Relaxed structures: Cmcm ScGe2(010) on P63mc BeO(10-10)

5 cells of ScGe2(010) on 6 of BeO(10-10), with [101] along [1-210]; the film is strained by −0.1% and −3.5% in the plane and +1.8% along its normal. The learned potential PET-MAD placed the film on the substrate, for up to three pairs of terminations. DFT then relaxed up to 6 Å on each side of the interface, with the rest of the substrate held and the rest of the film rigid, and the same atoms of each slab alone.

The interface (84 Be, 40 Ge, 84 O and 20 Sc atoms), relaxed in r2SCAN+rVV10:
228
Lattice="-5.3774 0 0 -2.6887 -13.0987 0 0 0 43.2" pbc="T T F"
O -5.379 -10.356 6.785
O -2.69 -10.356 6.785
O -5.379 -5.989 6.785
O -2.69 -5.989 6.785
O -5.379 -1.623 6.785
O -2.69 -1.623 6.785
Be -5.379 -8.872 7.008
Be -2.69 -8.872 7.008
Be -5.379 -4.506 7.008
Be -2.69 -4.506 7.008
Be -5.379 -0.14 7.008
Be -2.69 -0.14 7.008
Be -6.723 -10.902 7.419
Be -4.034 -10.902 7.419
Be -4.034 -6.535 7.419
Be -1.345 -6.535 7.419
Be -4.034 -2.169 7.419
Be -1.345 -2.169 7.419
O -6.724 -12.56 7.485
O -4.035 -12.56 7.485
O -6.724 -8.194 7.485
O -4.035 -8.194 7.485
O -4.035 -3.828 7.485
O -1.346 -3.828 7.485
O -6.723 -10.377 9.077
O -4.034 -10.377 9.077
Be -6.722 -8.747 9.108
Be -4.033 -8.747 9.108
O -4.034 -6.01 9.077
O -1.345 -6.01 9.077
Be -4.033 -4.381 9.108
Be -1.344 -4.381 9.108
O -4.034 -1.644 9.077
O -1.345 -1.644 9.077
Be -4.033 -0.015 9.108
Be -1.344 -0.015 9.108
O -5.377 -12.562 9.836
O -2.689 -12.562 9.836
Be -5.378 -10.906 9.829
Be -2.689 -10.906 9.829
O -5.377 -8.195 9.836
O -2.689 -8.195 9.836
Be -5.378 -6.539 9.829
Be -2.689 -6.539 9.829
O -5.377 -3.829 9.836
O -2.689 -3.829 9.836
Be -5.378 -2.173 9.829
Be -2.689 -2.173 9.829
O -5.377 -10.383 11.39
O -2.689 -10.383 11.39
Be -5.377 -8.733 11.39
Be -2.689 -8.733 11.39
O -5.377 -6.016 11.39
O -2.689 -6.016 11.39
Be -5.377 -4.366 11.39
Be -2.689 -4.366 11.39
O -5.377 -1.65 11.39
O -2.689 -1.65 11.39
Be -2.689 0 11.39
Be 0 0 11.39
O -6.722 -12.566 12.166
O -4.033 -12.566 12.166
Be -6.722 -10.916 12.166
Be -4.033 -10.916 12.166
O -6.722 -8.2 12.166
O -4.033 -8.2 12.166
Be -4.033 -6.549 12.166
Be -1.344 -6.549 12.166
O -4.033 -3.833 12.166
O -1.344 -3.833 12.166
Be -4.033 -2.183 12.166
Be -1.344 -2.183 12.166
O -6.722 -10.383 13.719
O -4.033 -10.383 13.719
Be -6.722 -8.733 13.719
Be -4.033 -8.733 13.719
O -4.033 -6.016 13.719
O -1.344 -6.016 13.719
Be -4.033 -4.366 13.719
Be -1.344 -4.366 13.719
O -4.033 -1.65 13.719
O -1.344 -1.65 13.719
Be -4.033 0 13.719
Be -1.344 0 13.719
O -5.377 -12.566 14.495
O -2.689 -12.566 14.495
Be -5.377 -10.916 14.495
Be -2.689 -10.916 14.495
O -5.377 -8.2 14.495
O -2.689 -8.2 14.495
Be -5.377 -6.549 14.495
Be -2.689 -6.549 14.495
O -5.377 -3.833 14.495
O -2.689 -3.833 14.495
Be -5.377 -2.183 14.495
Be -2.689 -2.183 14.495
O -5.377 -10.383 16.047
O -2.689 -10.383 16.047
Be -5.377 -8.733 16.047
Be -2.689 -8.733 16.047
O -5.377 -6.016 16.047
O -2.689 -6.016 16.047
Be -5.377 -4.366 16.047
Be -2.689 -4.366 16.047
O -5.377 -1.65 16.047
O -2.689 -1.65 16.047
Be -2.689 0 16.047
Be 0 0 16.047
O -6.722 -12.566 16.823
O -4.033 -12.566 16.823
Be -6.722 -10.916 16.823
Be -4.033 -10.916 16.823
O -6.722 -8.2 16.823
O -4.033 -8.2 16.823
Be -4.033 -6.549 16.823
Be -1.344 -6.549 16.823
O -4.033 -3.833 16.823
O -1.344 -3.833 16.823
Be -4.033 -2.183 16.823
Be -1.344 -2.183 16.823
Be -6.732 -13.097 18.376
O -6.732 -10.382 18.38
O -4.023 -10.381 18.378
Be -6.735 -8.726 18.38
Be -4.019 -8.725 18.38
O -4.02 -6.02 18.39
O -1.36 -6.02 18.39
Be -4.026 -4.367 18.388
Be -1.353 -4.367 18.389
O -4.03 -1.651 18.375
O -1.35 -1.652 18.375
Be -1.337 0.001 18.376
O -5.378 -12.565 19.111
O -2.692 -12.561 19.149
Be -5.375 -10.926 19.104
O -5.377 -8.2 19.096
Be -5.379 -6.556 19.128
O -5.377 -3.833 19.116
Be -5.379 -2.195 19.123
Be -2.688 -2.205 19.132
Be -2.691 -10.93 19.155
O -2.689 -8.202 19.179
Be -2.689 -6.566 19.185
O -2.691 -3.841 19.175
Be -5.378 -8.734 20.631
Be -5.383 -13.065 20.671
O -5.373 -10.39 20.66
O -5.38 -6.011 20.665
Be -5.38 -4.365 20.695
O -5.378 -1.632 20.678
O -2.691 -1.623 20.735
Be -2.693 -13.095 20.779
O -2.69 -10.405 20.802
Be -2.687 -8.737 20.835
Be -2.689 -4.343 20.841
O -2.694 -6.015 20.892
Be -4.042 -2.231 21.328
O -6.699 -12.557 21.433
O -4.068 -12.57 21.442
Be -6.666 -11.009 21.351
Be -4.088 -11.01 21.388
O -6.658 -8.211 21.419
O -4.096 -8.208 21.424
Be -4.111 -6.638 21.432
O -4.088 -3.771 21.443
O -1.294 -3.779 21.426
Be -1.337 -2.234 21.359
Be -6.649 -6.636 21.459
Sc -5.351 -8.552 23.374
Sc -2.571 -0.521 23.432
Sc -5.391 -3.413 23.464
Ge -5.39 -5.992 23.807
Sc -2.631 -11.215 23.941
Sc -2.684 -5.877 23.883
Ge -5.313 -11.062 24.12
Ge -5.288 -0.804 24.109
Ge -2.675 -3.186 24.206
Ge -2.67 -8.557 24.303
Ge -6.576 -7.202 25.821
Ge -6.629 -12.504 25.924
Ge -4.054 -4.605 25.887
Ge -1.28 -1.979 25.85
Ge -3.999 -9.843 26.008
Sc -6.625 -9.816 26.647
Sc -3.993 -2.003 26.623
Sc -3.984 -12.491 26.661
Sc -3.989 -7.231 26.656
Sc -1.304 -4.59 26.661
Ge -5.322 -11.157 28.847
Ge -2.633 -8.538 28.847
Ge -5.322 -5.918 28.847
Ge -2.633 -3.298 28.847
Ge -5.322 -0.678 28.847
Ge -2.635 -11.154 28.893
Ge -5.324 -8.534 28.893
Ge -2.635 -5.914 28.893
Ge -5.324 -3.295 28.893
Ge -2.635 -0.675 28.893
Sc -6.668 -12.463 31.09
Sc -3.979 -9.843 31.09
Sc -6.668 -7.223 31.09
Sc -3.979 -4.604 31.09
Sc -1.29 -1.984 31.09
Ge -3.979 -12.463 31.84
Ge -6.667 -9.843 31.84
Ge -3.979 -7.223 31.84
Ge -1.29 -4.603 31.84
Ge -3.979 -1.984 31.84
Ge -2.635 -11.152 33.521
Ge -5.323 -8.533 33.521
Ge -2.635 -5.913 33.521
Ge -5.323 -3.293 33.521
Ge -2.635 -0.674 33.521
Sc -5.324 -11.154 34.215
Sc -2.635 -8.534 34.215
Sc -5.324 -5.915 34.215
Sc -2.635 -3.295 34.215
Sc -5.324 -0.675 34.215
Ge -6.666 -12.463 36.516
Ge -3.985 -12.46 36.506
Ge -6.673 -9.841 36.506
Ge -3.977 -9.844 36.516
Ge -6.666 -7.224 36.516
Ge -3.985 -7.221 36.506
Ge -3.977 -4.604 36.516
Ge -1.296 -4.601 36.506
Ge -3.985 -1.982 36.506
Ge -1.289 -1.985 36.516

The strained slab of Cmcm ScGe2(010) alone (40 Ge and 20 Sc atoms), relaxed in r2SCAN+rVV10:
60
Lattice="-5.3774 0 0 -2.6887 -13.0987 0 0 0 25.92" pbc="T T F"
Sc -2.654 -11.22 6.616
Sc -5.343 -8.6 6.616
Sc -2.654 -5.981 6.616
Sc -5.343 -3.361 6.616
Sc -2.654 -0.741 6.616
Ge -5.343 -11.22 6.96
Ge -2.654 -8.6 6.96
Ge -5.343 -5.98 6.96
Ge -2.654 -3.361 6.96
Ge -5.343 -0.741 6.96
Ge -6.687 -12.53 8.771
Ge -3.998 -9.91 8.771
Ge -6.687 -7.291 8.771
Ge -3.998 -4.671 8.771
Ge -1.31 -2.051 8.771
Sc -3.998 -12.53 9.454
Sc -6.687 -9.91 9.454
Sc -3.998 -7.291 9.454
Sc -1.309 -4.671 9.454
Sc -3.998 -2.051 9.454
Ge -5.341 -11.222 11.647
Ge -2.652 -8.602 11.647
Ge -5.341 -5.983 11.647
Ge -2.652 -3.363 11.647
Ge -5.341 -0.743 11.647
Ge -2.655 -11.219 11.692
Ge -5.343 -8.599 11.692
Ge -2.655 -5.979 11.692
Ge -5.343 -3.36 11.692
Ge -2.655 -0.74 11.692
Sc -6.687 -12.528 13.89
Sc -3.998 -9.908 13.89
Sc -6.687 -7.288 13.89
Sc -3.998 -4.668 13.89
Sc -1.31 -2.049 13.89
Ge -3.998 -12.527 14.64
Ge -6.687 -9.908 14.64
Ge -3.998 -7.288 14.64
Ge -1.309 -4.668 14.64
Ge -3.998 -2.048 14.64
Ge -2.654 -11.217 16.32
Ge -5.343 -8.598 16.32
Ge -2.654 -5.978 16.32
Ge -5.343 -3.358 16.32
Ge -2.654 -0.738 16.32
Sc -5.343 -11.219 17.015
Sc -2.655 -8.599 17.015
Sc -5.343 -5.979 17.015
Sc -2.655 -3.36 17.015
Sc -5.343 -0.74 17.015
Ge -6.685 -12.528 19.316
Ge -4.004 -12.525 19.306
Ge -6.692 -9.905 19.306
Ge -3.997 -9.909 19.316
Ge -6.685 -7.289 19.316
Ge -4.004 -7.286 19.306
Ge -3.997 -4.669 19.316
Ge -1.315 -4.666 19.306
Ge -4.004 -2.046 19.306
Ge -1.308 -2.049 19.316

The interface (84 Be, 40 Ge, 84 O and 20 Sc atoms), relaxed in r2SCAN+rVV10:
228
Lattice="-5.3774 0 0 -2.6887 -13.0987 0 0 0 43.2" pbc="T T F"
O -5.379 -10.356 6.768
O -2.69 -10.356 6.768
O -5.379 -5.989 6.768
O -2.69 -5.989 6.768
O -5.379 -1.623 6.768
O -2.69 -1.623 6.768
Be -5.379 -8.872 6.99
Be -2.69 -8.872 6.99
Be -5.379 -4.506 6.99
Be -2.69 -4.506 6.99
Be -5.379 -0.14 6.99
Be -2.69 -0.14 6.99
Be -6.723 -10.902 7.402
Be -4.034 -10.902 7.402
Be -4.034 -6.535 7.402
Be -1.345 -6.535 7.402
Be -4.034 -2.169 7.402
Be -1.345 -2.169 7.402
O -6.724 -12.56 7.467
O -4.035 -12.56 7.467
O -6.724 -8.194 7.467
O -4.035 -8.194 7.467
O -4.035 -3.828 7.467
O -1.346 -3.828 7.467
O -6.723 -10.377 9.06
O -4.034 -10.377 9.06
Be -6.722 -8.747 9.091
Be -4.033 -8.747 9.091
O -4.034 -6.01 9.06
O -1.345 -6.01 9.06
Be -4.033 -4.381 9.091
Be -1.344 -4.381 9.091
O -4.034 -1.644 9.06
O -1.345 -1.644 9.06
Be -4.033 -0.015 9.091
Be -1.344 -0.015 9.091
O -5.377 -12.562 9.818
O -2.689 -12.562 9.818
Be -5.378 -10.906 9.812
Be -2.689 -10.906 9.812
O -5.377 -8.195 9.818
O -2.689 -8.195 9.818
Be -5.378 -6.539 9.812
Be -2.689 -6.539 9.812
O -5.377 -3.829 9.818
O -2.689 -3.829 9.818
Be -5.378 -2.173 9.812
Be -2.689 -2.173 9.812
O -5.377 -10.383 11.373
O -2.689 -10.383 11.373
Be -5.377 -8.733 11.373
Be -2.689 -8.733 11.373
O -5.377 -6.016 11.373
O -2.689 -6.016 11.373
Be -5.377 -4.366 11.373
Be -2.689 -4.366 11.373
O -5.377 -1.65 11.373
O -2.689 -1.65 11.373
Be -2.689 0 11.373
Be 0 0 11.373
O -6.722 -12.566 12.149
O -4.033 -12.566 12.149
Be -6.722 -10.916 12.149
Be -4.033 -10.916 12.149
O -6.722 -8.2 12.149
O -4.033 -8.2 12.149
Be -4.033 -6.549 12.149
Be -1.344 -6.549 12.149
O -4.033 -3.833 12.149
O -1.344 -3.833 12.149
Be -4.033 -2.183 12.149
Be -1.344 -2.183 12.149
O -6.722 -10.383 13.701
O -4.033 -10.383 13.701
Be -6.722 -8.733 13.701
Be -4.033 -8.733 13.701
O -4.033 -6.016 13.701
O -1.344 -6.016 13.701
Be -4.033 -4.366 13.701
Be -1.344 -4.366 13.701
O -4.033 -1.65 13.701
O -1.344 -1.65 13.701
Be -4.033 0 13.701
Be -1.344 0 13.701
O -5.377 -12.566 14.477
O -2.689 -12.566 14.477
Be -5.377 -10.916 14.477
Be -2.689 -10.916 14.477
O -5.377 -8.2 14.477
O -2.689 -8.2 14.477
Be -5.377 -6.549 14.477
Be -2.689 -6.549 14.477
O -5.377 -3.833 14.477
O -2.689 -3.833 14.477
Be -5.377 -2.183 14.477
Be -2.689 -2.183 14.477
O -5.377 -10.383 16.03
O -2.689 -10.383 16.03
Be -5.377 -8.733 16.03
Be -2.689 -8.733 16.03
O -5.377 -6.016 16.03
O -2.689 -6.016 16.03
Be -5.377 -4.366 16.03
Be -2.689 -4.366 16.03
O -5.377 -1.65 16.03
O -2.689 -1.65 16.03
Be -2.689 0 16.03
Be 0 0 16.03
O -6.722 -12.566 16.806
O -4.033 -12.566 16.806
Be -6.722 -10.916 16.806
Be -4.033 -10.916 16.806
O -6.722 -8.2 16.806
O -4.033 -8.2 16.806
Be -4.033 -6.549 16.806
Be -1.344 -6.549 16.806
O -4.033 -3.833 16.806
O -1.344 -3.833 16.806
Be -4.033 -2.183 16.806
Be -1.344 -2.183 16.806
Be -6.722 -13.089 18.361
Be -4.034 -13.084 18.368
O -6.722 -10.378 18.367
O -4.033 -10.38 18.377
Be -6.721 -8.731 18.368
Be -4.032 -8.729 18.377
O -4.032 -6.026 18.358
O -1.344 -6.02 18.355
Be -4.032 -4.363 18.351
Be -1.344 -4.36 18.351
O -4.032 -1.641 18.357
O -1.345 -1.637 18.359
O -5.391 -12.561 19.141
O -2.677 -12.56 19.139
Be -5.382 -10.916 19.146
Be -2.684 -10.915 19.146
Be -5.38 -6.555 19.113
Be -2.684 -6.555 19.115
O -5.377 -3.829 19.083
O -2.688 -3.829 19.084
Be -5.376 -2.197 19.101
Be -2.69 -2.197 19.104
O -5.388 -8.201 19.152
O -2.675 -8.2 19.153
O -5.394 -10.371 20.739
O -2.673 -10.369 20.736
O -5.375 -6.004 20.68
O -2.688 -6.001 20.693
Be -5.375 -4.343 20.698
Be -2.689 -4.34 20.696
O -5.375 -1.642 20.696
O -2.69 -1.644 20.707
Be -2.659 -0.007 20.715
Be -0.034 -0.005 20.71
Be -5.352 -8.725 20.751
Be -2.711 -8.721 20.753
Be -4.033 -6.588 21.327
O -4.03 -3.817 21.322
O -1.346 -3.806 21.321
Be -4.036 -2.299 21.3
Be -1.34 -2.286 21.293
O -4.037 -12.547 21.373
Be -4.032 -10.979 21.448
O -4.032 -8.141 21.401
Be -1.341 -6.501 21.36
O -6.721 -12.593 21.499
Be -6.724 -10.952 21.456
O -6.718 -8.113 21.524
Ge -6.789 -13.094 23.464
Ge -6.66 -8.067 23.546
Ge -4.024 -10.547 23.843
Ge -6.737 -10.56 23.936
Ge -1.28 -5.496 23.858
Ge -4.112 -5.429 23.886
Ge -4.063 -7.93 23.996
Ge -1.239 -2.617 23.987
Ge -4.094 -2.539 23.963
Ge -1.238 -0.138 23.969
Sc -2.682 -4.056 25.947
Sc -5.363 -11.874 26.021
Sc -2.715 -9.338 26.089
Sc -5.39 -6.643 26.247
Sc -5.399 -1.462 26.343
Ge -2.695 -6.683 26.83
Ge -2.715 -1.424 26.822
Ge -2.694 -11.925 26.866
Ge -5.387 -9.286 26.868
Ge -5.379 -4.064 26.909
Ge -6.731 -10.605 28.551
Ge -4.042 -7.985 28.551
Ge -1.354 -5.366 28.551
Ge -4.042 -2.746 28.551
Ge -1.353 -0.126 28.551
Sc -4.041 -10.606 29.302
Sc -6.73 -7.986 29.302
Sc -4.041 -5.366 29.302
Sc -1.353 -2.747 29.302
Sc -4.041 -0.127 29.302
Ge -5.388 -11.915 31.544
Ge -2.697 -11.918 31.499
Ge -5.385 -9.299 31.499
Ge -2.699 -9.295 31.544
Ge -5.388 -6.676 31.544
Ge -2.697 -6.679 31.499
Ge -5.385 -4.059 31.499
Ge -2.699 -4.056 31.544
Ge -5.388 -1.436 31.544
Ge -2.697 -1.439 31.499
Sc -6.733 -10.609 33.714
Sc -4.045 -7.99 33.714
Sc -1.356 -5.37 33.714
Sc -4.045 -2.75 33.714
Sc -1.356 -0.13 33.714
Ge -4.045 -10.607 34.48
Ge -6.734 -7.988 34.48
Ge -4.045 -5.368 34.48
Ge -1.357 -2.748 34.48
Ge -4.045 -0.128 34.48
Ge -5.391 -11.918 36.281
Ge -2.702 -9.299 36.281
Ge -5.391 -6.679 36.281
Ge -2.702 -4.059 36.281
Ge -5.391 -1.439 36.281
Sc -2.701 -11.917 36.588
Sc -5.39 -9.298 36.588
Sc -2.701 -6.678 36.588
Sc -5.39 -4.058 36.588
Sc -2.701 -1.439 36.588

The strained slab of Cmcm ScGe2(010) alone (40 Ge and 20 Sc atoms), relaxed in r2SCAN+rVV10:
60
Lattice="-5.3774 0 0 -2.6887 -13.0987 0 0 0 25.92" pbc="T T F"
Ge -6.719 -10.677 6.555
Ge -4.027 -10.679 6.577
Ge -6.716 -8.059 6.576
Ge -4.03 -8.057 6.553
Ge -4.027 -5.439 6.576
Ge -1.342 -5.437 6.555
Ge -4.03 -2.818 6.555
Ge -1.338 -2.82 6.576
Ge -4.027 -0.199 6.575
Ge -1.342 -0.199 6.554
Sc -5.373 -11.987 8.853
Sc -2.684 -9.367 8.853
Sc -5.373 -6.748 8.853
Sc -2.684 -4.128 8.854
Sc -5.372 -1.508 8.853
Ge -2.684 -11.987 9.589
Ge -5.372 -9.368 9.589
Ge -2.683 -6.748 9.589
Ge -5.372 -4.128 9.589
Ge -2.683 -1.509 9.589
Ge -6.717 -10.678 11.278
Ge -4.028 -8.058 11.278
Ge -1.34 -5.438 11.278
Ge -4.028 -2.819 11.278
Ge -1.34 -0.199 11.278
Sc -4.027 -10.678 12.029
Sc -6.716 -8.059 12.029
Sc -4.027 -5.439 12.029
Sc -1.339 -2.819 12.029
Sc -4.027 -0.199 12.029
Ge -2.683 -11.991 14.226
Ge -5.371 -9.371 14.226
Ge -2.683 -6.751 14.226
Ge -5.371 -4.132 14.226
Ge -2.683 -1.512 14.226
Ge -5.374 -11.988 14.272
Ge -2.685 -9.368 14.272
Ge -5.374 -6.748 14.272
Ge -2.685 -4.128 14.272
Ge -5.374 -1.509 14.272
Sc -6.719 -10.682 16.442
Sc -4.03 -8.062 16.442
Sc -1.342 -5.442 16.442
Sc -4.031 -2.823 16.442
Sc -1.342 -0.203 16.442
Ge -4.031 -10.68 17.207
Ge -6.72 -8.06 17.207
Ge -4.031 -5.441 17.207
Ge -1.343 -2.821 17.207
Ge -4.031 -0.201 17.207
Ge -5.377 -11.991 19.009
Ge -2.688 -9.371 19.009
Ge -5.377 -6.752 19.009
Ge -2.688 -4.132 19.009
Ge -5.377 -1.512 19.009
Sc -2.687 -11.99 19.315
Sc -5.376 -9.37 19.315
Sc -2.687 -6.751 19.315
Sc -5.376 -4.131 19.315
Sc -2.687 -1.511 19.315
